Relaxed structures from a DFT study of interstitial C at the coincidence interface of Al-terminated θ-CuAl2(001) with two sheets of graphene

They can include metastable forms and reference structures, such as a clean host or a free molecule. Learned potentials proposed many of the starting structures, and made any amorphous part.

A periodic cell (Al60C81Cu30), relaxed in r2SCAN+rVV10 with the first 58 atoms held:
171
Lattice="5.9905 5.9905 0 -11.981 5.9905 0 -0.4196 -0.4196 19.7198" pbc="T T T"
C -1.664 1.918 14.944
C -3.055 2.309 14.935
C 0.729 2.502 14.941
C -0.66 2.914 14.92
C -5.859 3.106 14.927
C -7.25 3.51 14.918
C -1.061 4.307 14.917
C -2.451 4.716 14.936
C -7.655 4.902 14.927
C -9.041 5.315 14.938
C -0.06 5.302 14.94
C -5.254 5.507 14.93
C 3.722 5.499 14.941
C 2.335 5.91 14.925
C -2.864 6.102 14.932
C -4.254 6.506 14.918
C -9.45 6.704 14.92
C -10.842 7.105 14.925
C 1.934 7.302 14.92
C -8.452 7.706 14.935
C 0.545 7.71 14.938
C -4.659 7.897 14.932
C -6.044 8.309 14.936
C -2.257 8.504 14.942
C -8.843 9.097 14.944
C -6.454 9.7 14.917
C -7.846 10.1 14.92
C -5.459 10.701 14.94
C -1.261 0.516 14.996
C 1.737 3.51 14.996
C -3.456 3.708 14.985
C -4.858 4.113 14.963
C 1.332 4.911 14.953
C -6.648 5.902 14.963
C -11.84 6.102 14.953
C -0.46 6.701 14.998
C -1.862 7.109 14.981
C -7.053 7.305 14.985
C -3.652 8.898 14.981
C -4.059 10.301 14.998
Cu -1.098 0.675 17.244
Cu 1.895 3.673 17.244
Cu -3.961 3.789 17.232
Cu -6.971 6.799 17.232
Cu -0.973 6.787 17.231
Cu -3.974 9.788 17.231
Al -3.086 1.701 18.49
Al -6.033 2.825 18.484
Al -0.11 2.755 18.494
Al -7.935 4.728 18.484
Al -1.942 4.727 18.487
Al 3.975 4.66 18.494
Al -10.982 5.792 18.486
Al -4.933 5.828 18.483
Al 1.022 5.769 18.486
Al -9.06 7.675 18.49
Al -3.03 7.73 18.478
Al -6.034 8.819 18.487
Al 1.441 2.113 1.11
Al -1.539 3.221 1.076
Al -5.636 5.142 1.084
Al 0.345 5.121 1.109
Al -8.619 6.227 1.108
Al -2.631 6.235 1.1
Al 3.324 6.202 1.1
Al -4.531 8.131 1.106
Al 1.456 8.117 1.089
Al -7.544 9.218 1.104
Al -1.525 9.221 1.115
Al -5.633 11.097 1.104
Cu -0.603 1.168 2.269
Cu -3.584 4.181 2.256
Cu 2.387 4.168 2.314
Cu -6.579 7.185 2.293
Cu -0.579 7.167 2.305
Cu -3.574 10.169 2.298
Al -2.629 2.138 3.439
Al -5.617 3.207 3.461
Al 0.355 3.208 3.478
Al -1.546 5.131 3.464
Al 4.42 5.128 3.476
Al -7.529 5.155 3.474
Al -10.53 6.209 3.461
Al -4.545 6.226 3.452
Al 1.455 6.217 3.487
Al -2.595 8.141 3.492
Al -8.605 8.155 3.499
Al -5.607 9.217 3.478
Cu -0.584 1.151 4.648
Cu -3.607 4.188 4.629
Cu 2.391 4.192 4.73
Cu -6.571 7.192 4.691
Cu -0.566 7.16 4.719
Cu -3.561 10.174 4.693
Al -1.568 3.193 5.746
Al 1.456 2.145 5.829
Al -4.478 2.164 5.833
Al -5.627 5.137 5.806
Al 0.349 5.116 5.848
Al -2.621 6.23 5.812
Al -5.614 11.117 5.823
Al -8.633 6.239 5.855
Al 3.388 6.264 5.85
Al -4.522 8.116 5.852
Al -7.54 9.246 5.88
Al -1.504 9.201 5.876
Cu -0.537 1.245 7.095
Cu -3.514 4.238 7.064
Cu -6.624 7.218 7.144
Cu -3.532 10.126 7.147
Cu 2.429 4.261 7.229
Cu -0.501 7.196 7.212
C 0.436 5.23 7.902
Al -5.545 3.323 8.108
Al -7.454 5.101 8.082
Al 4.567 5.171 8.115
Al -10.546 6.135 8.149
Al -4.612 6.197 8.127
Al -2.699 7.973 8.077
Al -8.778 8.058 8.093
Al -5.631 9.263 8.101
Al 0.361 3.226 8.18
Al -1.577 5.174 8.199
Al 1.824 6.59 8.195
Al -2.347 2.449 8.322
C -1.289 0.516 11.643
C 1.107 1.115 11.627
C -0.286 1.519 11.64
C 2.11 2.118 11.622
C -4.479 2.717 11.639
C -0.69 2.911 11.639
C -2.083 3.316 11.649
C -7.279 3.511 11.633
C 1.707 3.511 11.619
C 0.314 3.916 11.621
C -4.884 4.11 11.642
C 4.102 4.11 11.62
C -6.276 4.514 11.64
C 2.71 4.514 11.619
C -2.488 4.708 11.633
C -3.881 5.113 11.636
C 5.106 5.113 11.631
C -9.076 5.307 11.617
C -0.09 5.308 11.617
C -10.47 5.712 11.619
C -1.483 5.712 11.615
C -6.68 5.906 11.628
C 2.306 5.907 11.625
C -8.073 6.31 11.615
C 0.913 6.311 11.617
C -4.284 6.506 11.631
C -5.677 6.91 11.623
C 3.309 6.91 11.646
C -1.888 7.107 11.625
C -3.281 7.51 11.632
C -8.478 7.704 11.612
C 0.508 7.704 11.624
C -0.885 8.109 11.627
C -6.082 8.303 11.613
C -7.474 8.708 11.612
C -3.684 8.902 11.626
C -5.078 9.307 11.616
C -2.681 9.905 11.625
C -5.482 10.699 11.626
C -3.086 2.312 11.651
Cu -1.039 0.727 19.608
Cu 1.95 3.727 19.625
Cu -4.001 3.769 19.594
Cu -6.993 6.766 19.608
Cu -1.006 6.761 19.614
Cu -3.992 9.755 19.613

A periodic cell (Al60C81Cu30), relaxed in r2SCAN+rVV10 with the first 58 atoms held:
171
Lattice="5.9905 5.9905 0 -11.981 5.9905 0 -0.4196 -0.4196 19.7198" pbc="T T T"
C -1.664 1.918 14.944
C -3.055 2.309 14.935
C 0.729 2.502 14.941
C -0.66 2.914 14.92
C -5.859 3.106 14.927
C -7.25 3.51 14.918
C -1.061 4.307 14.917
C -2.451 4.716 14.936
C -7.655 4.902 14.927
C -9.041 5.315 14.938
C -0.06 5.302 14.94
C -5.254 5.507 14.93
C 3.722 5.499 14.941
C 2.335 5.91 14.925
C -2.864 6.102 14.932
C -4.254 6.506 14.918
C -9.45 6.704 14.92
C -10.842 7.105 14.925
C 1.934 7.302 14.92
C -8.452 7.706 14.935
C 0.545 7.71 14.938
C -4.659 7.897 14.932
C -6.044 8.309 14.936
C -2.257 8.504 14.942
C -8.843 9.097 14.944
C -6.454 9.7 14.917
C -7.846 10.1 14.92
C -5.459 10.701 14.94
C -1.261 0.516 14.996
C 1.737 3.51 14.996
C -3.456 3.708 14.985
C -4.858 4.113 14.963
C 1.332 4.911 14.953
C -6.648 5.902 14.963
C -11.84 6.102 14.953
C -0.46 6.701 14.998
C -1.862 7.109 14.981
C -7.053 7.305 14.985
C -3.652 8.898 14.981
C -4.059 10.301 14.998
Cu -1.098 0.675 17.244
Cu 1.895 3.673 17.244
Cu -3.961 3.789 17.232
Cu -6.971 6.799 17.232
Cu -0.973 6.787 17.231
Cu -3.974 9.788 17.231
Al -3.086 1.701 18.49
Al -6.033 2.825 18.484
Al -0.11 2.755 18.494
Al -7.935 4.728 18.484
Al -1.942 4.727 18.487
Al 3.975 4.66 18.494
Al -10.982 5.792 18.486
Al -4.933 5.828 18.483
Al 1.022 5.769 18.486
Al -9.06 7.675 18.49
Al -3.03 7.73 18.478
Al -6.034 8.819 18.487
Al 1.433 2.121 1.113
Al -1.542 3.222 1.087
Al -5.634 5.135 1.082
Al 0.343 5.124 1.109
Al -8.621 6.234 1.094
Al -2.625 6.226 1.107
Al 3.324 6.209 1.108
Al -4.525 8.125 1.095
Al 1.451 8.124 1.101
Al -7.544 9.215 1.099
Al -1.526 9.219 1.109
Al -5.644 11.102 1.106
Cu -0.605 1.171 2.282
Cu -3.586 4.178 2.274
Cu 2.389 4.18 2.315
Cu -6.576 7.18 2.279
Cu -0.581 7.169 2.319
Cu -3.578 10.174 2.281
Al -2.628 2.148 3.468
Al -5.621 3.208 3.48
Al 0.352 3.218 3.466
Al -1.543 5.133 3.477
Al -7.533 5.151 3.454
Al 4.419 5.159 3.495
Al -10.537 6.228 3.457
Al -4.542 6.225 3.45
Al 1.439 6.221 3.5
Al -2.602 8.149 3.48
Al -8.608 8.154 3.478
Al -5.624 9.228 3.452
Cu -0.584 1.194 4.686
Cu -3.616 4.189 4.663
Cu 2.379 4.208 4.717
Cu -6.574 7.192 4.668
Cu -0.583 7.168 4.735
Cu -3.58 10.191 4.662
Al -1.546 3.261 5.756
Al -5.648 5.149 5.807
Al -8.647 6.264 5.799
Al -2.673 6.256 5.791
Al -4.55 8.162 5.817
Al -1.531 9.243 5.843
Al -7.476 9.257 5.816
Al -5.615 11.168 5.827
Al -4.532 2.155 5.896
Al 1.444 2.177 5.858
Al 3.366 6.268 5.871
Al 0.344 5.189 5.97
Cu -3.573 4.222 7.111
Cu 2.549 4.162 7.12
Cu -6.59 7.231 7.107
Cu -3.582 10.193 7.099
Cu -0.577 1.306 7.175
Cu -0.593 7.233 7.22
Al 0.301 3.428 8.021
Al -2.669 2.188 8.108
Al -5.714 3.405 8.068
Al -7.574 5.221 8.108
Al 4.531 5.197 8.138
Al -10.535 6.209 8.136
Al -4.607 6.253 8.095
Al -8.698 8.044 8.069
Al -2.745 8.143 8.062
Al -5.654 9.3 8.089
C -0.025 5.383 8.154
Al 1.72 6.203 8.333
Al -1.976 5.472 8.351
C -1.239 0.6 11.621
C -2.631 1.004 11.625
C 1.156 1.2 11.607
C -0.235 1.603 11.61
C 2.159 2.203 11.606
C -3.036 2.396 11.614
C -4.43 2.801 11.614
C -0.64 2.996 11.601
C -2.033 3.399 11.603
C -7.23 3.596 11.626
C 1.756 3.595 11.608
C -8.622 3.999 11.618
C 0.363 4.001 11.605
C -4.835 4.195 11.62
C 4.152 4.194 11.614
C -6.227 4.598 11.628
C 2.76 4.598 11.615
C -2.438 4.793 11.598
C -3.832 5.198 11.613
C 5.156 5.198 11.618
C -9.026 5.392 11.608
C -0.04 5.393 11.613
C -10.42 5.796 11.605
C -1.433 5.798 11.601
C -6.63 5.991 11.618
C 2.356 5.991 11.618
C -8.023 6.395 11.607
C 0.962 6.396 11.614
C -4.235 6.591 11.618
C -5.628 6.995 11.613
C -1.838 7.192 11.617
C -3.231 7.595 11.623
C -8.428 7.789 11.603
C 0.558 7.789 11.614
C -0.835 8.194 11.62
C -6.032 8.387 11.605
C -7.425 8.792 11.605
C -3.635 8.987 11.618
C -5.028 9.391 11.608
C -5.433 10.784 11.614
Cu -1.042 0.729 19.609
Cu 1.952 3.73 19.626
Cu -4.002 3.767 19.599
Cu -6.988 6.765 19.599
Cu -1.004 6.76 19.619
Cu -3.997 9.757 19.61

A periodic cell (Al60C80Cu30), relaxed in r2SCAN+rVV10 with the first 58 atoms held:
170
Lattice="5.9905 5.9905 0 -11.981 5.9905 0 -0.4196 -0.4196 19.7198" pbc="T T T"
C -1.664 1.918 14.944
C -3.055 2.309 14.935
C 0.729 2.502 14.941
C -0.66 2.914 14.92
C -5.859 3.106 14.927
C -7.25 3.51 14.918
C -1.061 4.307 14.917
C -2.451 4.716 14.936
C -7.655 4.902 14.927
C -9.041 5.315 14.938
C -0.06 5.302 14.94
C -5.254 5.507 14.93
C 3.722 5.499 14.941
C 2.335 5.91 14.925
C -2.864 6.102 14.932
C -4.254 6.506 14.918
C -9.45 6.704 14.92
C -10.842 7.105 14.925
C 1.934 7.302 14.92
C -8.452 7.706 14.935
C 0.545 7.71 14.938
C -4.659 7.897 14.932
C -6.044 8.309 14.936
C -2.257 8.504 14.942
C -8.843 9.097 14.944
C -6.454 9.7 14.917
C -7.846 10.1 14.92
C -5.459 10.701 14.94
C -1.261 0.516 14.996
C 1.737 3.51 14.996
C -3.456 3.708 14.985
C -4.858 4.113 14.963
C 1.332 4.911 14.953
C -6.648 5.902 14.963
C -11.84 6.102 14.953
C -0.46 6.701 14.998
C -1.862 7.109 14.981
C -7.053 7.305 14.985
C -3.652 8.898 14.981
C -4.059 10.301 14.998
Cu -1.098 0.675 17.244
Cu 1.895 3.673 17.244
Cu -3.961 3.789 17.232
Cu -6.971 6.799 17.232
Cu -0.973 6.787 17.231
Cu -3.974 9.788 17.231
Al -3.086 1.701 18.49
Al -6.033 2.825 18.484
Al -0.11 2.755 18.494
Al -7.935 4.728 18.484
Al -1.942 4.727 18.487
Al 3.975 4.66 18.494
Al -10.982 5.792 18.486
Al -4.933 5.828 18.483
Al 1.022 5.769 18.486
Al -9.06 7.675 18.49
Al -3.03 7.73 18.478
Al -6.034 8.819 18.487
Al 1.435 2.11 1.112
Al -1.545 3.214 1.1
Al -5.63 5.134 1.087
Al 0.342 5.12 1.11
Al -8.629 6.228 1.1
Al -2.637 6.23 1.1
Al 3.329 6.204 1.113
Al -4.531 8.126 1.1
Al 1.459 8.123 1.099
Al -7.544 9.213 1.1
Al -1.532 9.226 1.106
Al -5.643 11.105 1.109
Cu -0.608 1.169 2.3
Cu -3.586 4.178 2.283
Cu 2.389 4.162 2.302
Cu -6.583 7.174 2.284
Cu -0.59 7.172 2.288
Cu -3.588 10.171 2.288
Al -2.631 2.14 3.477
Al -5.62 3.212 3.471
Al 0.363 3.199 3.493
Al -7.549 5.143 3.473
Al -1.554 5.138 3.472
Al 4.42 5.134 3.492
Al -10.55 6.205 3.479
Al -4.553 6.207 3.464
Al 1.435 6.2 3.48
Al -8.62 8.132 3.479
Al -2.625 8.136 3.468
Al -5.623 9.205 3.474
Cu -0.599 1.174 4.7
Cu -3.591 4.176 4.675
Cu 2.394 4.171 4.703
Cu -6.586 7.172 4.679
Cu -0.597 7.172 4.682
Cu -3.589 10.164 4.683
Al -4.535 2.124 5.837
Al -1.542 3.229 5.843
Al -5.644 5.12 5.828
Al -8.637 6.224 5.84
Al -2.646 6.222 5.832
Al -4.538 8.114 5.836
Al -7.532 9.217 5.85
Al -1.538 9.219 5.84
Al -5.639 11.109 5.85
Al 1.447 2.127 5.868
Al 0.345 5.126 5.853
Al 3.347 6.216 5.866
Cu -3.595 4.174 7.117
Cu -6.586 7.168 7.125
Cu -0.598 7.175 7.13
Cu -3.585 10.159 7.13
Cu -0.595 1.18 7.159
Cu 2.398 4.174 7.163
Al -2.679 2.112 8.1
Al -5.662 3.255 8.09
Al 0.287 3.288 8.095
Al -7.503 5.098 8.091
Al -1.551 5.126 8.11
Al 4.503 5.069 8.1
Al -10.494 6.233 8.107
Al -4.521 6.234 8.087
Al 1.477 6.263 8.102
Al -8.661 8.075 8.1
Al -2.686 8.073 8.077
Al -5.641 9.22 8.108
C -1.298 0.494 11.619
C -0.295 1.497 11.617
C -3.095 2.29 11.61
C -4.489 2.695 11.61
C -0.699 2.889 11.615
C -2.092 3.294 11.609
C -7.289 3.489 11.624
C 1.697 3.489 11.619
C 0.304 3.893 11.616
C -4.893 4.088 11.618
C -6.286 4.492 11.627
C 2.701 4.492 11.617
C -2.497 4.686 11.607
C -3.89 5.091 11.614
C -9.085 5.285 11.609
C -0.1 5.286 11.612
C -10.479 5.691 11.607
C -1.493 5.69 11.607
C -6.69 5.884 11.619
C 2.297 5.884 11.614
C -8.082 6.289 11.61
C 0.903 6.289 11.606
C -4.294 6.484 11.618
C -5.686 6.888 11.614
C 3.3 6.888 11.617
C -10.884 7.084 11.613
C -1.898 7.084 11.618
C -3.29 7.488 11.623
C -8.488 7.682 11.609
C 0.498 7.683 11.609
C -9.881 8.087 11.617
C -0.894 8.087 11.617
C -6.091 8.281 11.607
C -7.484 8.686 11.609
C -3.694 8.88 11.618
C -5.087 9.285 11.607
C -2.691 9.883 11.618
C -7.888 10.078 11.614
C -5.492 10.678 11.612
C -6.884 11.082 11.616
Cu -1.041 0.731 19.621
Cu 1.951 3.729 19.622
Cu -3.997 3.766 19.605
Cu -6.995 6.764 19.605
Cu -1.005 6.763 19.61
Cu -3.997 9.755 19.61

A periodic cell (Al60C81Cu30), relaxed in r2SCAN+rVV10 with the first 58 atoms held:
171
Lattice="5.9905 5.9905 0 -11.981 5.9905 0 -0.4196 -0.4196 19.7198" pbc="T T T"
C -1.664 1.918 14.944
C -3.055 2.309 14.935
C 0.729 2.502 14.941
C -0.66 2.914 14.92
C -5.859 3.106 14.927
C -7.25 3.51 14.918
C -1.061 4.307 14.917
C -2.451 4.716 14.936
C -7.655 4.902 14.927
C -9.041 5.315 14.938
C -0.06 5.302 14.94
C -5.254 5.507 14.93
C 3.722 5.499 14.941
C 2.335 5.91 14.925
C -2.864 6.102 14.932
C -4.254 6.506 14.918
C -9.45 6.704 14.92
C -10.842 7.105 14.925
C 1.934 7.302 14.92
C -8.452 7.706 14.935
C 0.545 7.71 14.938
C -4.659 7.897 14.932
C -6.044 8.309 14.936
C -2.257 8.504 14.942
C -8.843 9.097 14.944
C -6.454 9.7 14.917
C -7.846 10.1 14.92
C -5.459 10.701 14.94
C -1.261 0.516 14.996
C 1.737 3.51 14.996
C -3.456 3.708 14.985
C -4.858 4.113 14.963
C 1.332 4.911 14.953
C -6.648 5.902 14.963
C -11.84 6.102 14.953
C -0.46 6.701 14.998
C -1.862 7.109 14.981
C -7.053 7.305 14.985
C -3.652 8.898 14.981
C -4.059 10.301 14.998
Cu -1.098 0.675 17.244
Cu 1.895 3.673 17.244
Cu -3.961 3.789 17.232
Cu -6.971 6.799 17.232
Cu -0.973 6.787 17.231
Cu -3.974 9.788 17.231
Al -3.086 1.701 18.49
Al -6.033 2.825 18.484
Al -0.11 2.755 18.494
Al -7.935 4.728 18.484
Al -1.942 4.727 18.487
Al 3.975 4.66 18.494
Al -10.982 5.792 18.486
Al -4.933 5.828 18.483
Al 1.022 5.769 18.486
Al -9.06 7.675 18.49
Al -3.03 7.73 18.478
Al -6.034 8.819 18.487
Al 1.434 2.104 1.111
Al -1.549 3.214 1.1
Al -5.626 5.128 1.093
Al 0.338 5.114 1.087
Al -8.624 6.222 1.105
Al -2.639 6.225 1.101
Al 3.333 6.213 1.101
Al -4.537 8.126 1.107
Al 1.465 8.126 1.089
Al -7.534 9.205 1.095
Al -1.54 9.233 1.1
Al -5.647 11.11 1.118
Cu -0.615 1.177 2.314
Cu -3.581 4.172 2.301
Cu 2.392 4.16 2.272
Cu -6.582 7.163 2.294
Cu -0.592 7.173 2.26
Cu -3.598 10.171 2.296
Al 1.44 6.207 3.441
Al -2.645 2.129 3.489
Al -5.613 3.216 3.463
Al 0.36 3.211 3.48
Al -7.556 5.129 3.475
Al -1.545 5.13 3.466
Al 4.424 5.142 3.476
Al -10.573 6.202 3.498
Al -4.563 6.183 3.489
Al -8.621 8.114 3.466
Al -2.64 8.131 3.451
Al -5.636 9.193 3.474
Cu -0.607 7.192 4.634
Cu -0.621 1.187 4.732
Cu -3.58 4.155 4.716
Cu 2.419 4.161 4.651
Cu -6.594 7.149 4.691
Cu -3.609 10.157 4.69
Al 1.429 2.125 5.838
Al -1.538 3.236 5.85
Al 0.384 5.156 5.756
Al -2.651 6.205 5.81
Al 1.416 8.07 5.833
Al -7.538 9.2 5.822
Al -1.555 9.213 5.81
Al -5.625 5.093 5.87
Al -8.65 6.23 5.853
Al 3.296 6.184 5.852
Al -4.539 8.106 5.85
Al -5.665 11.126 5.879
Cu 2.336 4.122 7.099
Cu -6.546 7.121 7.146
Cu -0.658 7.103 7.07
Cu -3.636 10.205 7.14
Cu -0.683 1.158 7.227
Cu -3.616 4.086 7.21
C -1.659 3.153 7.906
Al -5.741 3.155 8.103
Al 4.402 5.01 8.111
Al -7.517 5.061 8.084
Al -4.399 6.271 8.083
Al -10.479 6.351 8.099
Al -8.565 8.124 8.136
Al -2.628 8.193 8.123
Al -5.68 9.219 8.103
Al -3.02 1.766 8.195
Al 0.348 3.231 8.181
Al -1.601 5.168 8.202
Al 1.13 5.93 8.335
C -1.309 0.479 11.625
C -0.307 1.482 11.621
C -3.107 2.275 11.619
C -4.501 2.68 11.623
C -0.712 2.874 11.623
C -2.104 3.279 11.618
C -7.3 3.474 11.637
C 1.686 3.473 11.637
C 0.292 3.878 11.634
C -4.905 4.073 11.627
C -6.297 4.477 11.635
C 2.69 4.477 11.636
C -2.509 4.671 11.616
C -3.902 5.076 11.621
C -9.097 5.271 11.616
C -0.112 5.271 11.643
C -10.49 5.676 11.611
C -1.504 5.676 11.626
C -6.701 5.87 11.626
C 2.286 5.869 11.637
C -8.094 6.274 11.618
C 0.892 6.274 11.638
C -4.305 6.469 11.625
C -5.698 6.873 11.62
C 3.288 6.872 11.628
C -10.895 7.069 11.62
C -1.909 7.069 11.635
C -3.301 7.473 11.633
C -8.498 7.667 11.621
C 0.487 7.668 11.632
C -9.892 8.072 11.63
C -0.906 8.072 11.637
C -6.102 8.266 11.615
C -7.495 8.671 11.621
C -3.705 8.865 11.626
C -5.098 9.27 11.613
C -2.702 9.869 11.627
C -7.899 10.063 11.628
C -5.503 10.663 11.616
C -6.895 11.067 11.623
Cu -1.039 0.733 19.625
Cu 1.955 3.727 19.609
Cu -3.996 3.768 19.61
Cu -6.994 6.76 19.608
Cu -1.006 6.766 19.598
Cu -4.001 9.756 19.612

A periodic cell (Al60C81Cu30), relaxed in r2SCAN+rVV10 with the first 58 atoms held:
171
Lattice="5.9905 5.9905 0 -11.981 5.9905 0 -0.4196 -0.4196 19.7198" pbc="T T T"
C -1.664 1.918 14.944
C -3.055 2.309 14.935
C 0.729 2.502 14.941
C -0.66 2.914 14.92
C -5.859 3.106 14.927
C -7.25 3.51 14.918
C -1.061 4.307 14.917
C -2.451 4.716 14.936
C -7.655 4.902 14.927
C -9.041 5.315 14.938
C -0.06 5.302 14.94
C -5.254 5.507 14.93
C 3.722 5.499 14.941
C 2.335 5.91 14.925
C -2.864 6.102 14.932
C -4.254 6.506 14.918
C -9.45 6.704 14.92
C -10.842 7.105 14.925
C 1.934 7.302 14.92
C -8.452 7.706 14.935
C 0.545 7.71 14.938
C -4.659 7.897 14.932
C -6.044 8.309 14.936
C -2.257 8.504 14.942
C -8.843 9.097 14.944
C -6.454 9.7 14.917
C -7.846 10.1 14.92
C -5.459 10.701 14.94
C -1.261 0.516 14.996
C 1.737 3.51 14.996
C -3.456 3.708 14.985
C -4.858 4.113 14.963
C 1.332 4.911 14.953
C -6.648 5.902 14.963
C -11.84 6.102 14.953
C -0.46 6.701 14.998
C -1.862 7.109 14.981
C -7.053 7.305 14.985
C -3.652 8.898 14.981
C -4.059 10.301 14.998
Cu -1.098 0.675 17.244
Cu 1.895 3.673 17.244
Cu -3.961 3.789 17.232
Cu -6.971 6.799 17.232
Cu -0.973 6.787 17.231
Cu -3.974 9.788 17.231
Al -3.086 1.701 18.49
Al -6.033 2.825 18.484
Al -0.11 2.755 18.494
Al -7.935 4.728 18.484
Al -1.942 4.727 18.487
Al 3.975 4.66 18.494
Al -10.982 5.792 18.486
Al -4.933 5.828 18.483
Al 1.022 5.769 18.486
Al -9.06 7.675 18.49
Al -3.03 7.73 18.478
Al -6.034 8.819 18.487
Al 1.423 2.111 1.114
Al -1.553 3.214 1.1
Al -5.624 5.126 1.088
Al 0.337 5.113 1.095
Al -8.635 6.223 1.092
Al -2.632 6.218 1.106
Al 3.325 6.211 1.109
Al -4.532 8.117 1.095
Al 1.46 8.128 1.1
Al -7.538 9.214 1.096
Al -1.536 9.228 1.099
Al -5.644 11.109 1.108
Cu -0.628 1.171 2.316
Cu -3.586 4.171 2.315
Cu 2.388 4.159 2.284
Cu -6.588 7.161 2.277
Cu -0.59 7.17 2.276
Cu -3.596 10.165 2.281
Al -2.64 8.125 3.446
Al -5.649 9.203 3.449
Al -2.653 2.141 3.502
Al -5.615 3.212 3.483
Al 0.348 3.209 3.471
Al -7.556 5.126 3.454
Al -1.548 5.122 3.477
Al 4.392 5.138 3.494
Al -10.574 6.202 3.478
Al -4.569 6.186 3.479
Al 1.428 6.201 3.468
Al -8.643 8.116 3.459
Cu -0.638 1.19 4.718
Cu -3.59 4.164 4.732
Cu 2.377 4.156 4.686
Cu -6.612 7.158 4.66
Cu -0.612 7.195 4.665
Cu -3.613 10.154 4.667
Al -5.669 5.11 5.839
Al 0.31 5.121 5.757
Al -8.677 6.24 5.799
Al -2.681 6.25 5.789
Al -4.589 8.126 5.817
Al -7.593 9.187 5.828
Al -1.569 9.225 5.809
Al -5.681 11.051 5.819
Al -4.57 2.12 5.896
Al 1.394 2.132 5.861
Al 3.291 6.198 5.87
Al -1.615 3.231 5.969
Cu -0.587 1.03 7.123
Cu -0.652 7.146 7.111
Cu -6.618 7.157 7.1
Cu -3.655 10.168 7.104
Cu -3.661 4.162 7.22
Cu 2.272 4.153 7.175
Al 0.143 3.284 8.018
Al -5.824 3.298 8.066
Al 4.375 5.028 8.132
Al -7.635 5.162 8.105
Al 1.378 6.232 8.113
Al -10.454 6.282 8.069
Al -4.575 6.307 8.069
Al -8.626 8.122 8.136
Al -2.689 8.181 8.088
Al -5.72 9.223 8.096
C -1.814 3.595 8.151
Al -2.649 1.857 8.324
Al -1.905 5.547 8.35
C -1.212 0.672 11.618
C -2.606 1.075 11.619
C 1.183 1.272 11.605
C -0.21 1.676 11.609
C 2.186 2.275 11.608
C -3.01 2.469 11.615
C -4.404 2.874 11.612
C -0.615 3.068 11.606
C -2.007 3.472 11.614
C -7.204 3.668 11.626
C 1.783 3.667 11.608
C -8.596 4.072 11.617
C 0.39 4.071 11.599
C -4.809 4.267 11.622
C 4.179 4.266 11.614
C -6.201 4.67 11.629
C 2.786 4.67 11.613
C -2.413 4.863 11.604
C -3.806 5.269 11.617
C 5.182 5.27 11.614
C -9 5.464 11.607
C -0.014 5.464 11.597
C -10.393 5.869 11.601
C -1.408 5.869 11.593
C -6.604 6.063 11.621
C 2.382 6.062 11.617
C -7.997 6.467 11.61
C 0.989 6.467 11.603
C -4.209 6.662 11.62
C -5.601 7.066 11.616
C -1.813 7.264 11.613
C -3.205 7.666 11.62
C -8.401 7.861 11.607
C 0.584 7.861 11.607
C -0.809 8.266 11.615
C -6.006 8.46 11.607
C -7.398 8.864 11.61
C -3.609 9.059 11.616
C -5.002 9.463 11.605
C -5.406 10.856 11.607
Cu -1.043 0.731 19.625
Cu 1.953 3.728 19.611
Cu -3.996 3.765 19.615
Cu -6.996 6.764 19.605
Cu -1.005 6.766 19.603
Cu -4 9.75 19.603
